Relaxed crystal structures

SrCaAl4Te8 (P422), relaxed in r2SCAN+rVV10:
{"group": "P422", "cell": {"a": 8.217, "c": 6.687}, "sites": [["Sr", "1a", 0, 0, 0], ["Ca", "1d", 0.5, 0.5, 0.5], ["Al", "2e", 0.5, 0, 0], ["Al", "2f", 0.5, 0, 0.5], ["Te", "8p", 0.1781, 0.6714, 0.2512]]}

Al3AsTe3 (C2221), relaxed in r2SCAN+rVV10:
{"group": "C222_1", "cell": {"a": 11.561, "b": 11.91, "c": 5.839}, "sites": [["Al", "4a", 0.1197, 0, 0], ["Al", "8c", 0.1176, 0.2426, 0.4962], ["As", "4b", 0, 0.8805, 0.25], ["Te", "4b", 0, 0.3783, 0.25], ["Te", "8c", 0.2359, 0.3853, 0.7651]]}

Sr2Al4PoTe7 (C2), relaxed in r2SCAN+rVV10:
{"group": "C2", "cell": {"a": 11.801, "b": 11.81, "c": 6.717, "beta": 90.36}, "sites": [["Sr", "4c", 0.2476, 0, 0.2552], ["Al", "4c", 0.0002, 0.2497, 0.2491], ["Al", "4c", 0.0008, 0.7516, 0.7489], ["Po", "2a", 0, 0.5717, 0], ["Te", "2a", 0, 0.9231, 0], ["Te", "2b", 0, 0.0782, 0.5], ["Te", "2b", 0, 0.4213, 0.5], ["Te", "4c", 0.1723, 0.2499, 0.0009], ["Te", "4c", 0.1725, 0.7519, 0.5005]]}

CdAl2Te4 (I-42m), relaxed in r2SCAN:
{"group": "I-42m", "cell": {"a": 6.003, "c": 12.733}, "sites": [["Cd", "2a", 0, 0, 0], ["Al", "4d", 0, 0.5, 0.25], ["Te", "8i", 0.2739, 0.2739, 0.1261]]}

HgAl2Te4 (I-42m), relaxed in r2SCAN:
{"group": "I-42m", "cell": {"a": 6, "c": 12.704}, "sites": [["Hg", "2a", 0, 0, 0], ["Al", "4d", 0, 0.5, 0.25], ["Te", "8i", 0.2761, 0.2761, 0.1258]]}

HgCdAl4Te8 (C2), relaxed in r2SCAN+rVV10:
{"group": "C2", "cell": {"a": 13.902, "b": 5.969, "c": 11.955, "beta": 115.44}, "sites": [["Cd", "2a", 0, 0, 0], ["Hg", "2b", 0, -0.002, 0.5], ["Al", "4c", 0.2504, 0.4997, 0.1254], ["Al", "4c", 0.2496, 0.4979, 0.6246], ["Te", "4c", 0.1249, 0.2758, 0.201], ["Te", "4c", 0.1243, 0.7224, 0.924], ["Te", "4c", 0.1235, 0.2773, 0.7009], ["Te", "4c", 0.1241, 0.7197, 0.4227]]}

HgAl2Te4 (Pmn21), relaxed in r2SCAN:
{"group": "Pmn2_1", "cell": {"a": 8.467, "b": 7.597, "c": 7.138}, "sites": [["Hg", "2a", 0, 0.827, 0.995], ["Al", "4b", 0.2501, 0.3452, -0.0143], ["Te", "2a", 0, 0.8477, 0.3925], ["Te", "2a", 0, 0.1817, 0.8438], ["Te", "4b", 0.2226, 0.3336, 0.3551]]}

ZnAl2Te4 (Pmn21), relaxed in r2SCAN:
{"group": "Pmn2_1", "cell": {"a": 8.402, "b": 7.414, "c": 7.007}, "sites": [["Zn", "2a", 0, 0.8257, 0.995], ["Al", "4b", 0.2494, 0.341, 0.9939], ["Te", "2a", 0, 0.8438, 0.3756], ["Te", "2a", 0, 0.1649, 0.8558], ["Te", "4b", 0.235, 0.3255, 0.3708]]}

ZnAl2Te4 (Pmn21), relaxed in r2SCAN+rVV10:
{"group": "Pmn2_1", "cell": {"a": 8.355, "b": 7.35, "c": 6.96}, "sites": [["Zn", "2a", 0, 0.8266, 0.995], ["Al", "4b", 0.2496, 0.3402, 0.9936], ["Te", "2a", 0, 0.8489, 0.3767], ["Te", "2a", 0, 0.1654, 0.85], ["Te", "4b", 0.2327, 0.3233, 0.3723]]}

CdAl2Te4 (Pmn21), relaxed in r2SCAN+rVV10:
{"group": "Pmn2_1", "cell": {"a": 8.434, "b": 7.542, "c": 7.086}, "sites": [["Cd", "2a", 0, 0.8328, 0.995], ["Al", "4b", 0.2508, 0.3452, 0.9898], ["Te", "2a", 0, 0.8499, 0.3947], ["Te", "2a", 0, 0.184, 0.843], ["Te", "4b", 0.2228, 0.3312, 0.3606]]}

CdAl2Te4 (Pc), relaxed in r2SCAN+rVV10:
{"group": "Pn", "cell": {"a": 8.691, "b": 7.361, "c": 7.083, "beta": 89.81}, "sites": [["Cd", "2a", 0, 0.8371, 0], ["Al", "2a", -0.0033, 0.1752, 0.4994], ["Al", "2a", 0.2488, 0.3238, -0.0023], ["Te", "2a", 0.0094, 0.8319, 0.4006], ["Te", "2a", 0.9856, 0.2002, 0.8714], ["Te", "2a", 0.2366, 0.3513, 0.3689], ["Te", "2a", 0.7613, 0.3461, 0.3502]]}
